Relaxed crystal structures

InSn2BrCl4 (I4/mcm), relaxed in r2SCAN:
{"group": "I4/mcm", "cell": {"a": 8.3, "c": 13.99}, "sites": [["In", "4a", 0, 0, 0.25], ["Sn", "8h", 0.18, 0.68, 0], ["Br", "4c", 0, 0, 0], ["Cl", "16l", 0.1708, 0.6708, 0.366]]}
